Relaxed structures from a DFT study of interstitial Si near the interface of SiO2 on Si3N4

They can include metastable forms and reference structures, such as a clean host or a free molecule. Learned potentials proposed many of the starting structures, and made any amorphous part.

A periodic cell (H22N162O150Si195), relaxed in HSE06:
529
Lattice="11.3 11.3 0 -11.3 11.3 0 0.0291 0.0511 25.4063" pbc="T T T"
O 6.31 10.144 0.139
Si -4.438 8.607 0.249
Si 6.862 8.62 0.22
O -4.983 10.136 0.159
O -2.193 17.057 0.216
Si -8.081 9.74 0.306
Si 3.213 9.698 0.314
O -0.801 10.524 0.26
N 1.876 17.827 0.309
N -0.572 19.164 0.338
O -2.29 5.871 0.375
N 1.803 6.444 0.363
N -0.583 7.822 0.422
O 10.454 10.577 0.35
Si -1.744 13.429 0.615
Si -1.688 2.231 0.716
O 4.954 5.909 0.762
N -7.108 8.366 0.799
N 4.198 8.352 0.819
O 4.99 17.208 0.769
N 1.673 9.237 0.878
N 1.668 20.597 0.858
O -0.238 2.924 0.963
Si 1.253 13.19 1.013
Si -5.233 16.077 1.023
Si 1.123 1.989 1.075
N -7.517 11.137 1.11
N 3.763 11.12 1.092
O -0.271 14.251 1.059
Si 6.14 16.098 1.074
N -3.068 14.281 1.167
Si -1.276 17.893 1.243
N -3.018 3.082 1.307
Si 3.459 3.775 1.33
Si -5.799 10.87 1.31
Si 5.502 10.899 1.284
Si 3.511 15.125 1.265
Si -1.292 6.587 1.426
O 2.645 13.761 1.506
N 6.249 12.329 1.626
N -5.036 12.284 1.68
O -8.764 13.792 1.684
N -6.219 14.765 1.7
N 5.103 14.808 1.697
N -4.682 7.943 1.827
N 6.649 7.969 1.811
Si -0.685 11.034 1.817
N -2.04 12.102 1.752
Si 10.585 11.103 1.916
N 9.236 12.156 1.858
N 0.014 16.874 1.894
Si 1.627 17.486 1.933
N -0.094 5.487 2.022
Si 1.533 6.098 1.982
N 0.682 12.084 2.123
Si -3.529 12.839 2.08
Si 7.753 12.889 2.096
N 0.645 0.855 2.235
N 2.709 4.912 2.342
N 2.688 16.198 2.287
N -4.252 16.564 2.343
N -4.191 5.274 2.428
Si -6.281 8.387 2.374
Si 5.055 8.397 2.376
Si -0.267 15.299 2.394
Si 1.314 9.152 2.575
Si 1.303 20.513 2.56
Si -5.768 13.441 2.749
Si 5.501 13.455 2.719
Si -3.307 15.192 2.65
N -2.142 18.246 2.718
Si -3.277 3.883 2.818
N -0.322 9.721 2.826
N -6.107 10.02 2.817
N 5.204 10.041 2.799
N -2.154 7.095 2.907
Si -7.542 11.005 2.913
Si 3.754 10.997 2.894
Si -3.878 18.192 2.89
N -0.327 21.038 2.86
Si -3.914 6.91 2.964
H -1.029 9.008 2.966
N 1.489 18.851 3.007
H -1.005 20.307 3.039
N 1.498 7.514 3.078
N -1.723 15.491 3.146
N 7.049 13.841 3.422
N -4.162 13.852 3.392
N 0.869 14.554 3.423
Si -0.329 4.597 3.478
H 3.754 6.806 3.519
N -8.922 10.174 3.525
N 2.378 10.153 3.514
H 3.577 18.188 3.483
N 4.277 12.566 3.617
N -6.909 7.448 3.669
N 4.52 7.44 3.702
N -6.977 12.552 3.66
N 0.857 3.393 3.76
N -1.822 3.828 3.752
Si 0.702 12.865 3.768
Si 2.262 15.503 3.802
Si 0.685 1.657 3.86
Si 2.368 4.198 3.86
Si -1.547 17.109 3.899
H -1.602 1.79 4.162
H -1.555 13.234 4.186
N -0.877 12.505 4.349
N -0.848 1.21 4.492
Si -1.654 6.704 4.553
N 6.998 7.274 4.578
N -4.506 7.355 4.576
N 2.419 5.638 4.718
N -0.141 5.99 4.652
Si 1.356 6.894 4.726
N 2.247 16.917 4.672
Si 1.311 18.287 4.66
N -9.344 12.416 4.911
N 1.934 12.394 4.868
N -0.262 17.625 4.861
N 3.426 3.498 5.001
N 3.285 14.81 4.976
N -2.749 16.623 5.045
N -2.873 5.545 5.117
Si -9.399 10.687 5.137
Si 1.883 10.672 5.112
Si -7.781 13.136 5.133
Si 3.481 13.16 5.091
Si -6.097 7.181 5.159
Si 5.379 7.158 5.176
H 7.375 13.773 5.233
H -3.708 13.93 5.281
H -0.765 14.811 5.289
Si -2.287 4.009 5.469
N 0.301 10.411 5.665
N 0.349 21.669 5.744
Si 10.294 11.529 5.836
Si -1.055 11.599 5.755
Si -3.548 6.833 5.922
N -2.064 7.768 5.854
Si -1.989 15.317 5.895
Si 3.182 16.309 5.933
Si -3.314 17.996 5.898
Si 3.323 4.975 5.95
N 4.889 5.633 5.995
N 8.031 14.018 5.981
N 4.779 16.942 5.971
N 1.972 19.049 6.041
N -3.093 14.008 6.096
N 1.887 7.683 6.193
N 3.074 10.124 6.24
N -8.205 10.164 6.26
N -2.405 10.67 6.275
H -0.446 4.972 6.36
N 8.947 10.583 6.358
H 5.542 10.674 6.42
N -1.93 18.858 6.436
N 5.119 8.257 6.526
H -5.735 10.651 6.52
N -1.126 4.279 6.649
N -6.256 8.249 6.555
Si -0.611 17.706 6.609
N -7.119 12.824 6.705
N 4.147 12.838 6.657
Si -7.969 8.507 6.78
Si 3.402 8.497 6.771
Si -2.031 9.076 6.901
Si -7.023 11.127 7.023
Si 4.27 11.14 6.965
N -1.432 16.261 7.216
Si -2.005 20.342 7.169
N -0.599 12.195 7.268
N -4.289 17.8 7.313
N -0.562 0.82 7.358
N 2.297 5.159 7.364
N -4.354 6.537 7.38
Si 0.323 10.681 7.377
Si -5.492 16.55 7.415
N 2.24 16.497 7.367
Si 5.701 16.58 7.405
Si 0.381 21.915 7.454
Si -3.818 13.799 7.624
Si 7.436 13.809 7.574
N -5.233 14.827 7.646
N 6.014 14.858 7.646
Si 1.519 18.116 7.6
Si 1.857 6.788 7.73
Si -5.016 8.129 7.844
Si 6.366 8.085 7.841
N -3.625 9.15 7.754
Si -3.336 10.89 7.76
Si 7.952 10.904 7.784
N 7.661 9.186 7.871
N -0.553 9.304 7.939
N 6.772 12.184 7.921
N -4.498 12.181 7.955
N 1.592 11.578 8.123
Si -6.616 13.839 8.102
Si 4.619 13.867 8.072
N -0.482 20.589 8.114
Si -1.045 3.786 8.245
N -9.659 11.501 8.207
N 0.589 3.147 8.278
N 3.201 7.681 8.302
N 0.468 14.563 8.265
N 2.986 19.003 8.269
Si 0.532 1.483 8.449
Si 0.474 12.88 8.374
N -2.385 2.723 8.52
Si -1.13 15.275 8.542
Si 1.965 4.056 8.627
N -2.376 14.071 8.603
Si 1.904 15.421 8.634
N 4.189 10.865 8.687
N 4.923 5.535 8.835
N -7.088 10.869 8.75
N 4.806 16.881 8.811
N 0.606 6.962 8.92
N -8.026 14.383 8.891
N 3.185 14.376 8.851
N -2.414 11.168 9.185
N 8.855 11.193 9.216
Si 5.632 11.692 9.238
N 0.602 18.257 9.208
Si 0.245 8.615 9.273
Si -5.633 11.682 9.268
Si 4.322 7.005 9.433
N -5.775 8.166 9.429
Si 2.563 11.012 9.404
Si 4.15 18.359 9.374
N 5.639 8.125 9.459
Si -8.695 10.979 9.503
Si 0.295 19.905 9.475
N -1.067 4.873 9.57
Si -1.899 12.766 9.608
Si 9.403 12.778 9.613
H -5.993 16.282 9.592
H 5.241 16.397 9.589
N -6.191 13.176 9.736
N 5.049 13.184 9.684
N 1.684 9.574 9.829
N -0.214 1.281 10.01
N -0.216 12.596 9.954
N -1.08 16.117 10.003
N 1.737 20.871 9.993
H -1.92 4.873 10.108
N 1.721 4.838 10.154
Si 0.262 5.75 10.183
N 1.71 16.092 10.229
N -4.823 10.635 10.297
N 6.436 10.681 10.314
Si -7.727 13.611 10.434
Si 3.526 13.626 10.4
Si 0.283 17.054 10.404
Si -3.239 11.158 10.676
Si 8.024 11.211 10.701
N -8.886 12.324 10.71
N 2.392 12.308 10.665
H -1.715 15.861 10.741
Si -5.456 9.13 10.821
Si 5.882 9.14 10.83
N -0.385 8.683 10.866
N 3.876 6.492 11.024
H -2.492 7.047 11.017
N -2.868 12.853 11
N 8.433 12.905 11.01
N 3.827 17.834 11.013
N -0.355 20.039 11.055
H -2.432 18.365 11.161
Si 2.937 5.029 11.345
Si 0.654 12.166 11.348
Si 0.661 0.88 11.413
Si 1.183 9.219 11.434
Si 2.946 16.343 11.368
Si 1.219 20.551 11.59
Si -1.317 7.542 11.746
N -7.613 14.794 11.72
N 3.684 14.789 11.706
N -0.122 6.258 11.818
O -4.267 8.728 11.9
O 7.062 8.759 11.918
N -6.826 9.193 11.918
N 4.486 9.168 11.904
Si -1.271 18.87 11.899
N -0.084 17.586 12.027
N -2.582 10.727 12.227
N 8.697 10.777 12.245
Si 3.777 7.638 12.304
Si -7.514 7.651 12.324
N 0.948 10.677 12.251
N 2.047 8.022 12.372
N -10.315 10.732 12.36
Si -2.207 12.438 12.497
Si 9.082 12.482 12.515
N 2.089 19.357 12.519
N -0.516 1.609 12.629
N -0.511 12.884 12.581
O 2.24 5.43 12.77
O 2.305 16.748 12.827
Si 1.159 6.628 12.912
O 5.621 16.044 12.92
O -5.664 16.05 12.94
Si -3.866 9.92 12.98
Si 7.442 9.942 13.011
N -5.196 11.066 13.027
N 6.091 11.063 13.046
Si 1.228 17.943 13.046
Si 4.544 14.839 13.238
N -1.673 8.164 13.3
Si 4.615 10.24 13.303
Si -6.676 10.256 13.316
Si -6.744 14.847 13.256
N -1.674 19.515 13.429
H -1.129 9 13.481
O 3.266 11.122 13.497
O -8.001 11.162 13.573
O 5.424 13.547 13.578
O -5.856 13.555 13.593
H -1.112 20.329 13.645
N 4.666 7.055 13.748
O -3.229 12.913 13.688
O 8.046 12.936 13.707
N -6.608 7.057 13.75
Si 1.706 10.746 13.772
Si -5.265 5.959 13.902
O -3.813 6.737 13.878
Si -9.562 10.796 13.873
Si -5.273 17.277 13.922
O -3.835 18.082 13.931
Si -4.77 12.442 13.954
Si 6.509 12.448 13.965
Si 0.136 13.187 14.109
O 1.227 14.366 14.145
Si 0.124 1.912 14.159
O 1.213 3.096 14.2
O 0.841 6.894 14.491
Si -2.869 7.936 14.5
O 3.625 3.744 14.618
N -3.717 9.431 14.631
O 0.925 11.862 14.607
O 3.624 15.031 14.61
O 0.907 18.201 14.619
Si -2.898 19.276 14.581
O 1.528 9.429 14.659
N 7.552 9.467 14.671
O -10.368 11.907 14.687
O 1.557 20.779 14.763
N -6.426 9.548 14.888
N 4.834 9.547 14.893
O -1.029 2.224 15.223
Si -6.736 7.922 15.238
Si 4.519 7.917 15.239
O -1.006 13.515 15.183
O -5.078 5.151 15.308
O -5.088 16.467 15.327
Si 2.271 3.302 15.422
Si 1.537 8.026 15.438
Si 2.258 14.59 15.387
O -4.888 11.826 15.466
O 6.362 11.847 15.481
Si 1.597 19.363 15.52
Si -4.993 10.188 15.614
Si 6.259 10.208 15.629
O 3.049 7.621 15.82
O -2.174 7.754 15.945
O 3.114 18.96 15.879
O -2.227 19.107 16.039
O 2.418 13.183 16.235
O -5.607 7.4 16.309
O 5.625 7.394 16.336
O -8.849 13.198 16.267
O 1.521 15.67 16.402
O 1.547 4.368 16.462
Si -4.937 5.961 16.693
Si -4.967 17.269 16.719
Si -1.048 2.02 16.816
O -0.764 5.799 16.813
Si -1.045 13.317 16.776
O -0.811 17.105 16.834
O 0.829 8.25 16.864
O 0.866 19.552 16.936
O -2.548 12.892 17.111
Si -1.98 6.778 17.212
O -5.137 9.953 17.225
O 6.125 9.97 17.24
O 8.762 12.863 17.16
O 0.099 1 17.292
O -3.445 6.071 17.318
O 0.081 12.272 17.252
Si -2.01 18.094 17.27
Si 0.232 4.674 17.402
Si -9.596 12.227 17.386
Si 1.687 12.206 17.357
Si 0.224 15.982 17.363
O -3.482 17.394 17.364
O -9.327 10.607 17.515
O 1.966 10.585 17.482
O -0.697 14.679 17.538
O -0.715 3.389 17.567
O -5.817 16.408 17.748
O 5.487 16.438 17.734
Si 1.219 9.257 18.083
Si 1.232 20.587 18.132
O -6.586 14.082 18.404
O 4.672 14.108 18.39
Si -3.312 13.071 18.511
Si 7.971 13.094 18.536
O -1.624 7.494 18.635
Si -5.458 10.761 18.596
Si 5.828 10.78 18.613
O -3.997 14.535 18.627
O 7.27 14.552 18.581
O -0.211 9.697 18.713
O -4.451 11.987 18.667
O 6.84 12.001 18.694
O -9.017 12.89 18.749
O 2.256 12.881 18.721
Si -5.472 15.203 18.75
Si 5.802 15.219 18.726
O -1.625 18.795 18.695
O -0.208 21.01 18.749
O -6.906 11.459 18.77
O 4.378 11.477 18.771
O 0.664 16.415 18.845
O 0.617 5.107 18.896
Si -7.454 12.938 19.149
Si 3.816 12.952 19.131
O 2.084 8.403 19.188
O 2.118 19.749 19.226
Si -1.313 8.825 19.517
O -2.211 12.707 19.632
Si -1.316 20.145 19.556
O 9.043 12.811 19.7
O -2.733 9.543 19.764
O 8.562 9.568 19.782
O -5.259 9.819 19.907
O 6.035 9.852 19.931
O 3.82 6.553 20.19
O -5.546 15.931 20.184
O 5.737 15.924 20.17
O 3.849 17.877 20.218
Si 0.747 16.297 20.446
Si 0.743 4.966 20.496
Si 2.494 7.466 20.465
Si 2.523 18.792 20.482
O 1.837 3.8 20.734
O -7.372 13.397 20.695
O 3.893 13.405 20.682
O 1.822 15.124 20.741
Si -3.93 9.813 20.832
O 1.312 6.435 20.929
Si 7.369 9.851 20.851
O 1.323 17.757 20.903
O -0.676 8.715 21.019
Si 4.823 5.61 21.067
Si 4.846 16.915 21.078
O -0.683 20.057 21.06
Si -2.32 12.237 21.172
Si 8.972 12.299 21.228
O -0.677 15.877 21.175
O -0.643 4.54 21.28
Si 3.129 3.231 21.519
O -3.632 11.3 21.456
O 7.677 11.329 21.492
Si 3.124 14.553 21.508
O -1.062 11.323 21.603
O 10.256 11.383 21.574
O 2.87 8.443 21.716
O -8.394 8.471 21.725
O -2.342 13.679 21.91
O -2.341 2.409 22.026
O 3.989 4.536 21.955
O -5.486 6.513 21.98
O 5.753 6.556 21.963
O -4.034 8.696 21.999
O 7.247 8.726 22.01
O 3.989 15.846 21.955
Si -0.466 9.911 22.116
Si -0.444 21.289 22.116
O -10.164 10.291 22.345
Si -1.302 14.858 22.31
Si -1.256 3.547 22.448
O 1.102 10.231 22.386
O -8.643 13.755 22.831
O 2.643 13.794 22.837
Si -4.48 7.393 22.874
Si 6.777 7.414 22.853
Si -9.094 9.24 22.948
O -0.038 14.037 22.872
O -0.022 2.67 22.989
Si 2.179 9.175 22.968
O -3.247 17.784 23.232
O -3.196 6.49 23.291
O -1.195 9.384 23.457
O -2.067 15.575 23.541
O -1.166 20.824 23.479
Si 1.345 14.295 23.613
Si 1.392 2.919 23.689
O -1.968 4.324 23.682
O 1.436 4.597 23.767
O 1.272 8.115 23.801
O 1.409 15.956 23.758
O 1.287 19.477 23.76
O 3.651 6.527 24.001
O 3.705 17.845 23.959
O 3.21 9.799 24.069
O -8.074 9.854 24.061
Si -3.01 16.618 24.335
Si -2.959 5.354 24.436
N -5.188 7.784 24.386
N 6.087 7.784 24.379
Si 2.559 16.826 24.541
Si 2.533 5.474 24.592
H -1.52 13.087 24.636
H 9.52 13.1 24.749
O 1.276 13.217 24.84
O 1.468 1.863 24.917
O -4.373 4.761 25.011
Si -1.35 9.191 25.046
O -4.413 16.056 24.969
Si -6.596 7.163 25.118
Si 4.681 7.16 25.118
O 3.356 15.543 25.129
Si -1.354 20.581 25.054
O 3.344 4.201 25.19
O 8.437 8.835 25.3
Si 1.097 19.319 25.349
Si 1.075 7.953 25.391
O -2.865 8.849 25.353
